Relaxed structures from a DFT study of these cases:
- an O vacancy with added H near the interface of amorphous HfO2 on amorphous InGa3Zn2O8
- an O vacancy near the interface of amorphous HfO2 on amorphous InGa3Zn2O8

They can include metastable forms and reference structures, such as a clean host or a free molecule. Learned potentials proposed many of the starting structures, and made any amorphous part.

A periodic cell (Ga30HHf40In10O159Zn20, charge +3), relaxed in r2SCAN:
260
Lattice="11 0 0 0 11 0 0 0 25.96" pbc="T T T"
O 8.164 2.303 -0.002
Ga 0.914 4.898 0.142
O 6.21 8.441 0.203
O 0.653 1.41 0.423
Ga 1.758 9.32 0.548
H 7.426 2.635 0.583
O 4.459 5.795 0.582
O 4.184 10.907 0.665
O 0.344 8.119 0.815
O 3.386 8.424 0.86
O 10.276 5.858 0.978
O 7.846 10.39 1.105
Zn 4.795 1.636 1.212
In 9.927 2.554 1.228
O 1.813 5.469 1.68
O 7.127 5.564 1.675
Zn 6.895 7.569 1.814
In 9.749 9.766 1.789
O 6.303 2.541 1.859
O 1.045 10.352 1.945
Zn 7.397 0.955 2.055
Ga 4.488 9.662 2.059
Ga 1.428 1.244 2.188
O 8.793 7.797 2.241
O 3.17 1.956 2.266
Ga 0.522 6.764 2.25
In 3.509 6.644 2.36
O 9.413 0.913 2.548
O 0.656 3.029 2.498
Ga 8.889 5.62 2.476
O 8.983 3.753 2.662
Zn 2.639 3.771 2.786
Zn 6.015 4.246 2.777
O 5.196 7.981 2.852
O 5.769 0.003 2.996
O 1.776 7.824 3.045
O 4.243 4.842 3.409
O 3.385 10.058 3.497
O 10.557 5.887 3.583
Ga 1.55 9.575 3.713
Zn 4.016 0.866 3.82
Ga 0.145 4.148 3.939
O 10.267 9.531 3.895
O 1.206 0.69 4.099
Zn 8.263 2.848 4.197
O 8.083 6.056 4.202
In 8.999 7.911 4.47
Ga 6.714 10.608 4.516
In 10.143 0.594 4.564
O 1.865 4.306 4.616
Ga 5.357 7.854 4.731
O 7.039 8.845 4.712
O 6.582 3.635 4.774
O 3.454 6.901 4.88
O 8.062 0.915 4.998
O 10.131 3.018 5.053
Ga 3.449 5.065 5.202
O 3.678 1.991 5.258
Ga 7.179 5.213 5.527
O 1.571 9.235 5.56
O 5.851 6.415 5.731
O 5.84 0.242 5.987
In 1.921 1.231 6.057
Zn 5.095 2.892 6.13
Ga 2.742 8 6.162
O 9.709 7.868 6.425
O 4.554 8.672 6.367
O 10.854 0.279 6.564
Zn 0.03 9.227 6.743
O 4.121 4.501 6.828
Ga 7.444 1.006 6.855
Ga 10.431 3.387 6.862
O 7.959 5.131 7.194
Ga 4.737 10.347 7.152
O 1.059 2.655 7.301
O 10.533 5.138 7.325
Zn 5.663 7.218 7.435
O 3.018 10.97 7.386
O 6.357 2.353 7.496
O 9.109 2.263 7.592
Ga 9.115 6.594 7.619
O 2.006 7.443 7.739
O 8.37 10.674 7.772
Ga 9.966 0.572 8.239
O 7.418 7.601 8.235
Zn 0.907 5.882 8.343
O 5.847 10.445 8.585
In 7.716 3.597 8.672
O 0.373 9.831 8.669
Ga 4.218 4.654 8.783
O 4.546 6.634 8.886
Ga 7.464 9.38 8.871
Ga 2.198 10.319 8.921
Zn 1.773 2.661 9.02
O 3.783 2.853 9.121
Zn 5.456 1.568 9.161
O 10.2 6.911 9.211
Ga 2.864 7.383 9.466
O 3.502 9.173 9.541
O 6.031 4.611 9.572
O 2.374 5.458 9.607
O 1.944 0.774 9.959
Ga 10.716 8.7 10.044
O 9.911 1 10.053
O 7.173 2.039 10.054
O 8.944 9.327 10.144
In 6.326 6.626 10.21
O 8.868 4.17 10.429
O 6.42 8.827 10.472
O 1.356 7.867 10.597
Ga 9.555 5.883 10.687
Ga 4.87 9.889 10.693
O 4.836 0.707 10.758
O 1.145 3.135 10.758
Ga 8.298 0.931 11.009
Zn 0.499 0.469 11.16
In 3.313 1.992 11.207
O 8.146 6.863 11.2
Ga 1.856 4.795 11.426
Zn 7.207 3.482 11.527
O 3.567 4.021 11.668
O 10.982 5.325 11.678
Ga 7.946 8.813 11.699
O 5.055 6.697 11.861
O 0.092 9.624 11.86
In 10.26 3.158 12.007
O 7.683 10.689 12.212
O 4.507 9.37 12.394
O 8.331 2.121 12.485
Ga 4.733 5.071 12.527
Ga 1.151 8.063 12.492
O 10.961 1.314 12.826
O 2.121 6.341 12.813
O 2.796 0.942 12.925
O 6.273 4.183 12.973
Zn 5.689 8.059 13.187
O 1.302 3.747 13.31
O 10.594 7.421 13.38
O 7.585 8.257 13.39
Zn 10.367 10.424 13.47
Zn 3.448 10.232 13.631
O 9.723 4.21 13.815
Hf 0.26 5.541 13.856
Hf 7.42 0.835 14.075
Hf 1.547 1.962 14.085
O 2.106 8.641 14.061
O 4.313 5.255 14.376
Zn 8.937 7.469 14.51
O 5.738 2.07 14.686
Hf 3.19 6.941 14.69
O 8.924 10.71 14.739
Hf 5.781 4.059 15.027
O 4.928 7.962 14.971
O 0.531 10.83 15.057
O 6.116 10.646 15.247
O 8.465 2.171 15.346
O 1.677 5.687 15.356
O 3.028 2.467 15.468
O 3.307 10.589 15.536
O 7.363 5.104 15.625
O 10.092 5.986 15.607
O 0.389 2.238 15.753
Hf 9.165 4.112 15.806
Hf 9.938 0.885 16.11
Hf 4.592 1.024 16.059
O 7.981 7.946 16.13
Hf 1.576 9.496 16.138
Hf 6.189 8.891 16.384
O 2.72 7.699 16.585
O 0.007 8.153 16.697
O 5.434 4.007 17.038
Hf 1.835 3.039 17.115
O 10.972 4.162 17.059
Hf 0.702 6.251 17.052
O 5.527 7.187 17.534
O 10.114 10.429 17.515
O 5.916 1.214 17.58
O 8.481 4.301 17.747
Hf 9.147 8.548 17.702
O 3.482 1.902 17.849
Hf 6.888 5.625 17.799
O 9.531 1.864 17.911
O 4.959 9.699 17.934
O 7.499 9.747 17.881
O 2.088 10.149 17.91
O 2.204 4.853 17.994
Hf 3.749 8.05 18.383
O 1.049 1.885 18.596
O 8.284 6.894 18.653
Hf 5.267 2.861 18.751
Hf 10.098 3.685 18.897
O 10.796 5.811 18.909
O 1.709 7.522 18.936
Hf 6.378 10.953 19.172
Hf 10.012 0.429 19.278
Hf 2.634 0.57 19.266
O 6.21 4.704 19.478
O 10.178 8.539 19.545
O 3.884 6.425 19.62
O 6.92 2.107 19.712
Hf 1.798 5.628 19.886
O 4.594 0.97 19.966
O 3.249 9.405 20.061
O 8.307 10.814 20.137
O 0.738 10.849 20.213
O 8.935 4.61 20.313
O 4.153 3.496 20.362
O 0.735 3.932 20.356
Hf 9.5 6.644 20.394
Hf 1.079 8.815 20.395
O 9.793 2.122 20.508
O 6.09 9.829 20.975
O 2.349 1.614 21.136
Hf 7.58 3.371 21.111
Hf 4.728 5.362 21.161
O 0.463 6.916 21.223
O 7.997 7.781 21.257
Hf 0.547 2.284 21.497
O 2.671 5.691 21.718
Hf 4.346 9.1 21.834
Hf 8.01 9.689 21.837
Hf 4.179 2.044 21.911
O 6.632 4.938 21.98
O 5.311 7.24 21.972
O 10.062 9.654 22.062
O 2.252 8.583 22.176
O 6.23 2.107 22.324
O 9.262 5.96 22.444
O 4.168 0.02 22.531
O 4.208 3.978 22.829
Hf 7.249 6.658 22.887
Hf 1.634 6.882 23.025
O 8.544 3.127 23.058
O 0.528 3.544 23.069
O 0.348 1.009 23.287
O 7.378 8.604 23.599
O 8.382 0.091 23.676
Hf 9.831 4.524 23.715
Hf 10.605 10.188 23.823
O 0.233 8.233 23.972
O 4.344 8.988 23.994
O 3.173 1.776 24.096
Hf 7.12 1.962 24.097
O 3.138 6.394 24.294
O 5.837 6.094 24.399
O 0.374 5.879 24.523
Hf 3.814 10.88 24.549
Hf 1.26 2.238 24.669
Hf 4.164 4.523 24.713
O 5.978 0.387 24.777
O 8.521 5.928 24.805
O 1.823 10.282 24.937
O 5.913 3.421 25.048
Hf 7.334 9.897 25.195
Hf 4.614 7.468 25.306
O 2.356 3.87 25.434
Hf 10.06 7.308 25.365
O 9.433 9.322 25.407
O 10.645 3.591 25.481
Zn 6.91 5.087 25.778

A periodic cell (Ga30HHf40In10O159Zn20, charge +1), relaxed in r2SCAN:
260
Lattice="11 0 0 0 11 0 0 0 25.96" pbc="T T T"
Ga 0.933 4.858 0.152
O 6.27 8.653 0.296
O 1.946 1.407 0.357
Ga 1.796 9.33 0.526
O 4.383 10.989 0.598
O 4.546 5.806 0.774
In 9.635 2.276 0.94
O 0.412 8.107 0.865
O 3.438 8.456 0.895
Zn 4.648 1.919 0.967
O 10.178 5.877 1.029
O 1.814 5.458 1.681
O 7.221 5.692 1.682
Zn 7.146 0.953 1.755
In 9.944 9.762 1.796
Zn 6.946 7.65 1.861
O 1.07 10.408 1.891
Ga 4.583 9.736 1.993
Zn 5.668 4.529 2.129
Ga 1.645 1.283 2.167
O 6.153 2.606 2.203
Ga 0.498 6.715 2.28
O 8.774 8.08 2.314
O 9.18 0.662 2.378
O 3.36 2.07 2.449
O 0.571 2.84 2.351
O 8.905 3.507 2.531
Ga 8.917 5.369 2.517
In 3.465 6.764 2.464
Zn 2.695 3.846 2.747
O 5.222 8.007 2.897
O 6.01 10.826 2.855
O 1.704 7.837 3.117
O 4.251 4.942 3.417
O 3.429 10.146 3.403
O 10.583 5.679 3.542
Zn 7.547 2.779 3.685
Ga 1.554 9.65 3.731
Ga 0.205 3.939 3.84
Zn 4.117 0.919 3.86
O 10.395 9.584 3.966
O 1.238 0.685 4.073
O 8.15 6.008 4.189
In 10.123 0.743 4.442
In 9.037 7.925 4.448
Ga 6.829 10.555 4.473
O 1.907 4.24 4.551
Ga 5.414 7.837 4.755
O 7.096 8.8 4.796
O 8.055 0.935 4.904
O 3.437 6.897 4.908
O 10.262 2.89 5.014
O 6.594 3.533 5.11
Ga 3.455 5.056 5.201
O 3.69 1.891 5.394
Ga 7.228 5.169 5.522
O 1.67 9.316 5.591
O 5.878 6.373 5.726
O 5.87 0.218 5.896
In 1.891 1.148 6.073
Zn 5.048 2.906 6.223
Ga 2.771 8.017 6.189
O 9.762 7.846 6.395
O 4.591 8.662 6.367
O 10.81 0.277 6.515
Ga 7.476 1.087 6.748
Zn 0.027 9.276 6.656
Ga 10.454 3.362 6.79
O 4.045 4.517 6.867
Ga 4.771 10.372 7.094
O 7.969 5.161 7.231
O 1.036 2.581 7.334
O 10.563 5.108 7.283
Zn 5.689 7.185 7.432
O 3.051 10.947 7.424
O 9.085 2.278 7.536
O 6.324 2.283 7.563
Ga 9.14 6.591 7.599
O 2.028 7.426 7.749
O 8.333 10.714 7.737
Ga 9.943 0.59 8.188
O 7.434 7.62 8.218
Zn 0.932 5.852 8.303
O 0.398 9.812 8.644
O 5.815 10.403 8.58
In 7.703 3.583 8.657
Ga 4.203 4.649 8.811
Ga 7.459 9.399 8.841
O 4.555 6.634 8.895
Ga 2.214 10.297 8.936
Zn 1.778 2.639 9.03
Zn 5.478 1.497 9.176
O 3.78 2.843 9.153
O 10.214 6.887 9.188
Ga 2.861 7.366 9.482
O 6.029 4.606 9.577
O 2.378 5.448 9.618
O 3.483 9.147 9.617
O 1.961 0.755 9.981
O 9.912 0.989 10.016
Ga 10.723 8.689 10.009
O 7.186 2.031 10.07
O 8.95 9.32 10.118
In 6.335 6.625 10.204
O 8.871 4.155 10.42
O 6.434 8.821 10.473
O 1.333 7.837 10.606
Ga 9.565 5.866 10.663
Ga 4.878 9.864 10.714
O 4.853 0.685 10.786
O 1.128 3.129 10.759
Ga 8.316 0.918 11.006
Zn 0.486 0.455 11.14
In 3.327 1.978 11.216
O 8.163 6.855 11.182
Ga 1.844 4.779 11.438
Zn 7.205 3.461 11.522
O 3.555 4.015 11.683
O 10.979 5.328 11.683
Ga 7.962 8.796 11.688
O 5.075 6.692 11.87
O 0.086 9.614 11.859
In 10.254 3.152 12.01
O 7.707 10.668 12.209
O 4.546 9.375 12.431
O 8.336 2.102 12.489
Ga 4.73 5.069 12.528
Ga 1.135 8.053 12.5
O 10.961 1.298 12.811
O 2.115 6.334 12.829
O 2.8 0.939 12.938
O 6.25 4.143 12.958
Zn 5.705 8.044 13.22
O 1.289 3.735 13.312
O 10.591 7.42 13.409
O 7.606 8.233 13.385
Zn 10.366 10.418 13.468
Zn 3.46 10.229 13.65
O 9.706 4.209 13.804
Hf 0.246 5.535 13.868
Hf 7.404 0.806 14.082
Hf 1.532 1.948 14.093
O 2.103 8.632 14.072
O 4.307 5.246 14.376
Zn 8.916 7.444 14.552
O 5.71 2.034 14.686
Hf 3.175 6.924 14.715
O 8.922 10.69 14.736
Hf 5.769 4.03 15.024
O 4.912 7.947 14.989
O 0.539 10.84 15.061
O 8.437 2.147 15.334
O 6.12 10.626 15.279
O 1.658 5.665 15.371
O 2.99 2.435 15.497
O 3.312 10.575 15.548
O 7.347 5.083 15.579
O 10.075 5.967 15.613
O 0.334 2.264 15.725
Hf 9.149 4.09 15.803
Hf 9.925 0.873 16.106
Hf 4.588 1.014 16.101
Hf 1.56 9.476 16.146
O 7.936 7.892 16.176
Hf 6.155 8.875 16.44
O 2.673 7.669 16.61
O 10.982 8.135 16.71
O 5.416 3.951 17.011
Hf 1.807 3.022 17.139
O 10.955 4.153 17.076
Hf 0.692 6.236 17.083
O 10.106 10.406 17.505
O 5.923 1.212 17.613
O 5.459 7.195 17.56
O 8.436 4.295 17.71
Hf 6.849 5.651 17.789
Hf 9.128 8.513 17.751
O 3.478 1.907 17.889
O 9.489 1.856 17.889
O 7.484 9.717 17.911
O 2.157 10.085 17.896
O 2.182 4.852 18.027
O 4.938 9.714 17.968
Hf 3.661 8.097 18.436
O 1.011 1.784 18.519
O 8.232 6.866 18.693
Hf 5.259 2.868 18.784
Hf 10.038 3.665 18.894
O 10.747 5.796 18.915
O 1.633 7.532 19.006
Hf 6.375 10.946 19.214
Hf 10.052 0.439 19.251
Hf 2.643 0.523 19.296
O 6.059 4.796 19.409
O 10.115 8.472 19.574
O 3.816 6.489 19.701
O 6.892 2.107 19.791
Hf 1.766 5.639 19.936
O 4.6 0.939 19.99
O 3.221 9.409 20.116
O 8.338 10.818 20.126
O 8.826 4.541 20.25
O 0.759 10.802 20.157
O 0.706 3.921 20.309
O 4.149 3.477 20.402
Hf 9.466 6.5 20.439
O 9.817 2.104 20.487
Hf 0.958 8.8 20.531
O 6.127 9.754 20.968
O 2.321 1.658 21.067
Hf 4.736 5.34 21.159
Hf 7.619 3.248 21.268
O 0.388 6.829 21.299
O 8.069 7.681 21.339
Hf 0.525 2.324 21.541
O 2.624 5.635 21.787
Hf 8.114 9.634 21.779
Hf 4.165 2.006 21.942
Hf 4.347 9.047 21.862
O 6.638 4.896 21.974
O 10.25 9.567 21.965
O 5.301 7.169 22.053
O 2.24 8.474 22.22
O 6.184 2.16 22.471
O 9.152 5.662 22.478
O 4.089 10.942 22.474
O 4.268 4.026 22.865
Hf 7.257 6.621 22.92
O 8.604 2.839 23
O 0.374 3.532 23.108
Hf 1.587 6.804 23.1
O 0.469 0.933 23.192
O 7.221 8.643 23.523
O 8.59 10.807 23.485
O 3.15 1.773 23.849
Hf 10.61 10.227 23.797
Hf 9.661 4.354 23.927
O 0.125 8.216 23.996
O 4.353 8.979 24.051
O 5.927 0.302 24.433
Hf 7.013 2.112 24.355
O 3.139 6.48 24.432
O 5.85 5.996 24.531
Hf 3.788 10.915 24.52
O 0.289 5.834 24.597
Hf 1.305 2.165 24.698
Hf 4.159 4.542 24.719
O 8.466 6.324 24.744
O 1.825 10.146 24.859
Hf 7.335 9.987 25.009
O 8.195 3.606 25.331
O 2.359 3.941 25.306
O 5.417 3.026 25.38
Hf 10.047 7.357 25.436
Hf 4.678 7.503 25.357
O 10.807 3.455 25.617
O 9.323 9.375 25.641
H 10.494 0.951 25.675
Zn 7.198 5.197 25.794
O 7.836 0.924 25.943

A periodic cell (Ga30HHf40In10O159Zn20, charge +3), relaxed in r2SCAN:
260
Lattice="11 0 0 0 11 0 0 0 25.96" pbc="T T T"
Zn 6.736 4.93 0.047
O 8.274 1.332 0.072
Ga 0.898 4.822 0.13
O 5.959 8.733 0.397
O 0.578 1.282 0.471
Ga 1.684 9.299 0.506
O 4.188 0.037 0.59
O 4.327 5.783 0.667
O 0.21 8.098 0.803
Zn 4.642 1.92 0.878
O 9.944 5.8 0.882
O 3.304 8.442 0.86
In 9.84 2.438 1.274
O 1.684 5.478 1.655
O 6.982 5.572 1.812
Zn 6.846 7.599 1.818
Ga 4.726 9.696 1.844
Zn 7.321 1.097 1.903
In 9.88 9.69 1.86
O 1.124 10.295 1.99
O 3.074 2.059 2.102
Ga 1.419 1.224 2.174
Ga 0.457 6.806 2.214
O 8.674 7.962 2.298
O 5.836 2.211 2.441
O 9.273 0.712 2.501
O 0.52 2.982 2.514
Ga 8.79 5.471 2.471
In 3.46 6.635 2.466
O 6.406 10.489 2.532
O 8.679 3.569 2.599
Zn 2.561 3.795 2.751
Zn 5.953 4.133 2.92
O 5.15 7.908 2.898
O 1.762 7.829 3.05
O 3.665 10.264 3.336
O 4.172 4.787 3.429
O 10.495 5.807 3.445
Zn 4.244 1.187 3.556
Ga 1.871 9.639 3.667
Ga 0.117 4.125 3.947
O 10.22 9.509 3.986
O 1.22 0.686 4.064
O 8.127 6.012 4.227
Zn 8.206 2.733 4.316
Ga 6.789 10.513 4.308
In 8.943 7.915 4.493
In 10.141 0.529 4.578
O 1.809 4.263 4.608
Ga 5.378 7.797 4.735
O 6.59 3.643 4.849
O 3.391 6.785 4.891
O 7.013 8.801 4.882
O 8.053 0.799 5.04
O 3.697 2.139 5.113
O 10.083 3.024 5.052
Ga 3.418 4.949 5.223
O 1.699 9.271 5.5
O 5.66 0.231 5.595
Ga 7.217 5.214 5.573
O 5.836 6.357 5.751
In 1.988 1.331 5.958
Zn 5.14 2.867 6.114
Ga 2.708 7.908 6.141
O 4.513 8.596 6.33
O 9.758 7.89 6.422
O 10.944 0.34 6.56
Zn 0.079 9.284 6.656
Ga 7.176 0.641 6.848
Ga 10.519 3.444 6.843
O 4.117 4.444 6.852
Ga 4.669 10.336 6.888
O 1.19 2.765 7.229
O 8.039 5.11 7.211
O 10.636 5.217 7.203
O 3.052 0.059 7.328
O 6.418 2.233 7.429
Zn 5.681 7.242 7.423
Ga 9.204 6.58 7.591
O 9.311 2.388 7.73
O 2.011 7.421 7.742
O 8.499 10.636 7.723
O 6.043 10.508 8.108
Ga 9.985 0.665 8.199
O 7.458 7.568 8.206
Zn 0.951 5.847 8.361
In 7.76 3.53 8.641
O 0.449 9.788 8.627
Ga 4.236 4.644 8.774
Ga 7.562 9.348 8.793
Ga 2.243 10.341 8.85
O 4.568 6.629 8.875
Zn 1.777 2.653 8.993
Zn 5.452 1.584 9.091
O 3.804 2.841 9.136
O 10.243 6.869 9.22
Ga 2.89 7.383 9.448
O 6.064 4.585 9.511
O 3.555 9.18 9.458
O 2.41 5.446 9.622
O 1.953 0.77 9.924
Ga 10.776 8.683 10.005
O 9.911 0.948 10.057
O 7.155 2.023 10.052
In 6.362 6.605 10.149
O 8.989 9.284 10.123
O 6.424 8.895 10.344
O 8.869 4.157 10.455
O 4.816 0.618 10.601
O 1.412 7.86 10.604
O 1.151 3.129 10.733
Ga 9.562 5.87 10.694
Ga 4.833 9.822 10.726
Ga 8.297 0.922 10.996
Zn 0.508 0.443 11.124
In 3.347 1.962 11.167
O 8.145 6.866 11.173
Ga 1.873 4.765 11.436
Zn 7.231 3.482 11.521
Ga 7.941 8.821 11.648
O 3.589 3.993 11.682
O 10.989 5.314 11.699
O 5.113 6.671 11.827
O 0.13 9.6 11.864
In 10.271 3.144 12.014
O 7.655 10.681 12.188
O 4.491 9.308 12.409
O 8.348 2.101 12.483
Ga 4.76 5.058 12.519
Ga 1.168 8.039 12.502
O 0.01 1.302 12.805
O 2.138 6.328 12.839
O 2.867 0.945 12.914
O 6.291 4.157 12.984
Zn 5.706 8.003 13.192
O 1.324 3.732 13.295
O 7.591 8.261 13.344
O 10.609 7.395 13.407
Zn 10.418 10.43 13.457
Zn 3.463 10.217 13.645
O 9.737 4.182 13.859
Hf 0.268 5.509 13.878
Hf 7.431 0.823 14.072
Hf 1.587 1.949 14.076
O 2.112 8.618 14.095
O 4.342 5.247 14.373
Zn 8.945 7.49 14.475
O 5.741 2.055 14.71
Hf 3.191 6.91 14.722
O 8.963 10.715 14.707
Hf 5.801 4.04 15.036
O 4.931 7.938 14.971
O 0.59 10.862 15.05
O 6.13 10.634 15.243
O 8.461 2.165 15.345
O 1.695 5.626 15.376
O 3.035 2.429 15.501
O 3.332 10.568 15.538
O 10.122 5.949 15.647
O 0.384 2.292 15.709
O 7.379 5.073 15.661
Hf 9.188 4.092 15.864
Hf 9.97 0.908 16.073
Hf 4.611 1.003 16.096
O 7.98 7.939 16.09
Hf 1.594 9.486 16.141
Hf 6.173 8.882 16.386
O 2.699 7.654 16.627
O 0.026 8.139 16.682
Hf 1.84 3.016 17.142
O 5.44 4.029 17.067
O 10.981 4.129 17.132
Hf 0.733 6.233 17.06
O 10.174 10.434 17.459
O 5.964 1.266 17.591
O 5.507 7.216 17.573
Hf 9.163 8.578 17.631
O 8.476 4.345 17.837
Hf 6.816 5.621 17.806
O 7.528 9.777 17.811
O 3.514 1.901 17.891
O 9.547 1.892 17.87
O 4.963 9.75 17.901
O 2.216 10.056 17.914
O 2.216 4.843 18.031
Hf 3.697 8.116 18.449
O 1.068 1.765 18.535
O 8.236 6.947 18.633
Hf 5.28 2.863 18.802
O 10.799 5.798 18.903
Hf 10.072 3.693 18.957
O 1.671 7.549 19.046
Hf 6.418 10.954 19.136
Hf 10.099 0.459 19.216
Hf 2.693 0.506 19.29
O 6.168 4.758 19.519
O 10.119 8.533 19.506
O 3.861 6.451 19.682
O 6.928 2.147 19.805
Hf 1.801 5.643 19.919
O 4.646 0.955 19.992
O 3.286 9.422 20.146
O 8.368 10.828 20.074
Hf 9.469 6.66 20.242
O 0.791 10.818 20.161
O 0.771 3.902 20.343
O 4.172 3.463 20.431
O 9.873 2.11 20.455
O 9.001 4.657 20.538
Hf 0.991 8.828 20.549
O 6.152 9.653 20.748
O 2.363 1.572 21.149
Hf 4.736 5.335 21.2
Hf 7.571 3.362 21.253
O 0.325 6.83 21.307
Hf 0.571 2.29 21.529
O 8.214 7.593 21.549
Hf 8.096 9.605 21.677
O 2.625 5.648 21.77
Hf 4.458 9.074 21.876
O 10.283 9.534 21.917
Hf 4.184 2.011 21.968
O 6.679 4.99 22.091
O 5.219 7.144 22.072
O 2.217 8.5 22.219
O 6.193 2.211 22.512
O 4.336 10.98 22.543
O 8.633 2.776 22.927
O 4.216 3.987 22.91
Hf 1.544 6.809 23.057
Hf 7.083 6.774 23.113
O 0.498 3.406 23.181
O 6.693 8.905 23.179
O 0.34 0.92 23.253
O 8.553 10.623 23.437
O 8.994 5.948 23.604
Hf 10.58 10.148 23.762
O 3.14 1.694 24.008
Hf 9.669 4.15 23.981
O 4.179 8.915 24.045
O 0.127 8.208 24.074
Hf 7.014 2.152 24.338
O 3.054 6.372 24.379
O 0.336 5.748 24.569
O 5.8 6.009 24.606
Hf 3.847 10.837 24.554
Hf 1.258 2.056 24.709
O 6.099 0.327 24.752
Hf 4.021 4.52 24.779
Hf 7.334 9.665 24.913
O 1.793 10.329 24.938
O 7.98 7.688 24.968
O 8.017 3.794 25.166
Hf 9.888 7.155 25.265
O 5.452 3.112 25.446
Hf 4.481 7.461 25.414
O 2.314 3.735 25.485
O 10.69 3.433 25.608
O 9.341 9.912 25.723
H 8.783 0.481 25.909
